Relaxed structures: Im-3m W(111) on R-3m Bi(0001)

1 cell of W(111) on 1 of Bi(0001), with [1-10] along [1-210]; the film is strained by +1.3% and +1.3% in the plane and −0.8% along its normal. The learned potential PET-MAD placed the film on the substrate, for up to three pairs of terminations. DFT then relaxed up to 6 Å on each side of the interface, with the rest of the substrate held and the rest of the film rigid, and the same atoms of each slab alone.

The interface (Bi6W13), relaxed in r2SCAN+rVV10:
19
Lattice="4.5237 0 0 -2.2618 3.9176 0 0 0 35.84" pbc="T T F"
Bi -0.006 2.616 7.109
Bi 4.516 0.007 8.71
Bi 2.259 1.305 11.256
Bi -0.047 2.637 12.965
Bi -2.222 3.892 15.04
Bi 2.245 1.313 16.95
W 4.509 0.006 18.255
W -0.01 2.615 19.062
W 2.256 1.307 19.988
W 4.51 0.005 20.848
W -0.014 2.617 21.749
W 2.248 1.311 22.649
W 4.51 0.005 23.57
W -0.011 2.616 24.484
W 2.251 1.309 25.378
W 4.514 0.002 26.31
W -0.007 2.613 27.212
W 2.254 1.306 28.031
W 4.514 0.002 28.812

The strained slab of Im-3m W(111) alone (W13), relaxed in r2SCAN+rVV10:
13
Lattice="4.5237 0 0 -2.2618 3.9176 0 0 0 24" pbc="T T F"
W 4.512 0.008 6.821
W -0.013 2.62 7.532
W 2.259 1.309 8.241
W 4.518 0.004 9.281
W -0.008 2.617 10.15
W 2.258 1.309 11.057
W 4.52 0.003 11.99
W -0.001 2.614 12.904
W 2.261 1.307 13.799
W 0 0 14.73
W 0.003 2.611 15.632
W 2.264 1.304 16.451
W 0 0 17.233
